Relaxed structures: P4/mmm MnPt(110) on R-3m RbSmO2(10-14)

2 cells of MnPt(110) on 1 of RbSmO2(10-14), with [001] along [1-210]; the film is strained by −2.1% and −3.6% in the plane and +3.2% along its normal. The learned potential PET-MAD placed the film on the substrate, for up to three pairs of terminations. DFT then relaxed up to 6 Å on each side of the interface, with the rest of the substrate held and the rest of the film rigid, and the same atoms of each slab alone.

The interface (12 Mn, 14 O, 12 Pt, 7 Rb and 7 Sm atoms), relaxed in r2SCAN+rVV10:
52
Lattice="3.572 0 0 0 7.7012 0 0 0 43.2" pbc="T T F"
Rb 0.009 5.52 7.139
O 1.783 0.279 7.391
Sm 3.569 1.642 7.631
O 1.786 3.217 7.736
O 0 1.851 9.787
Sm 1.784 3.369 9.995
Rb 1.79 7.115 10.008
O 3.571 4.831 10.279
O 1.786 3.377 12.31
Rb 0 1.074 12.55
Sm 0 4.925 12.55
O 1.786 6.472 12.789
O 0 5.033 14.922
Rb 1.786 2.731 15.162
Sm 1.786 6.581 15.162
O 0 0.428 15.401
O 1.786 6.69 17.535
Sm 0 0.537 17.774
Rb 0 4.387 17.774
O 1.786 2.085 18.014
O 0.001 0.505 20.11
Sm 1.787 2.036 20.396
Rb 1.787 5.885 20.445
O 0.002 3.581 20.766
O 1.788 1.907 22.681
Rb 0.002 7.342 23.021
Sm 0.003 3.356 23.11
O 1.789 4.886 23.507
Mn 1.79 4.902 25.443
Mn 1.791 1.088 25.885
Pt 0.005 2.99 26.096
Pt 0.005 6.788 26.134
Mn 1.791 2.95 28.028
Mn 1.791 6.758 28.017
Pt 0.005 1.015 28.056
Pt 0.005 4.851 28.05
Mn 1.791 0.989 30.082
Pt 0.005 2.914 30.115
Mn 1.791 4.839 30.071
Pt 0.005 6.768 30.109
Pt 0.005 0.986 32.159
Mn 1.791 2.911 32.159
Pt 0.005 4.836 32.159
Mn 1.791 6.762 32.159
Mn 1.791 0.986 34.22
Pt 0.005 2.911 34.22
Mn 1.791 4.836 34.22
Pt 0.005 6.762 34.22
Pt 0.005 0.986 36.281
Mn 1.791 2.911 36.281
Pt 0.005 4.836 36.281
Mn 1.791 6.762 36.281

The slab of R-3m RbSmO2(10-14) alone (14 O, 7 Rb and 7 Sm atoms), relaxed in r2SCAN+rVV10:
28
Lattice="3.572 0 0 0 7.7012 0 0 0 30.24" pbc="T T F"
Rb 0.009 5.52 7.096
O 1.783 0.279 7.348
Sm 3.569 1.642 7.588
O 1.786 3.217 7.692
O 0 1.851 9.744
Sm 1.784 3.369 9.951
Rb 1.79 7.115 9.965
O 3.571 4.831 10.236
O 1.786 3.377 12.267
Rb 0 1.074 12.506
Sm 0 4.925 12.506
O 1.786 6.472 12.746
O 0 5.033 14.879
Rb 1.786 2.731 15.119
Sm 1.786 6.581 15.119
O 0 0.428 15.358
O 1.786 6.69 17.492
Sm 0 0.537 17.731
Rb 0 4.387 17.731
O 1.786 2.085 17.971
O 0 0.635 20.109
Rb 1.786 6.069 20.323
Sm 1.786 2.135 20.364
O 0 3.726 20.58
O 1.786 2.318 22.695
Sm 0 3.925 22.806
O 1.786 5.355 23.013
Rb 0.001 0.029 23.211

The strained slab of P4/mmm MnPt(110) alone (12 Mn and 12 Pt atoms), relaxed in r2SCAN+rVV10:
24
Lattice="3.572 0 0 0 7.7012 0 0 0 24" pbc="T T F"
Mn 1.791 0.722 6.729
Mn 1.791 4.573 6.729
Pt 0.005 2.648 6.959
Pt 0.005 6.498 6.959
Pt 0.005 0.722 8.929
Mn 1.791 2.648 8.896
Pt 0.005 4.573 8.929
Mn 1.791 6.498 8.896
Mn 1.791 0.722 10.966
Pt 0.005 2.648 10.978
Mn 1.791 4.573 10.966
Pt 0.005 6.498 10.978
Pt 0.004 0.722 13.03
Mn 1.79 2.648 13.03
Pt 0.004 4.573 13.03
Mn 1.79 6.498 13.03
Mn 1.79 0.722 15.092
Pt 0.004 2.648 15.092
Mn 1.79 4.573 15.092
Pt 0.004 6.498 15.092
Pt 0.004 0.722 17.153
Mn 1.79 2.648 17.153
Pt 0.004 4.573 17.153
Mn 1.79 6.498 17.153
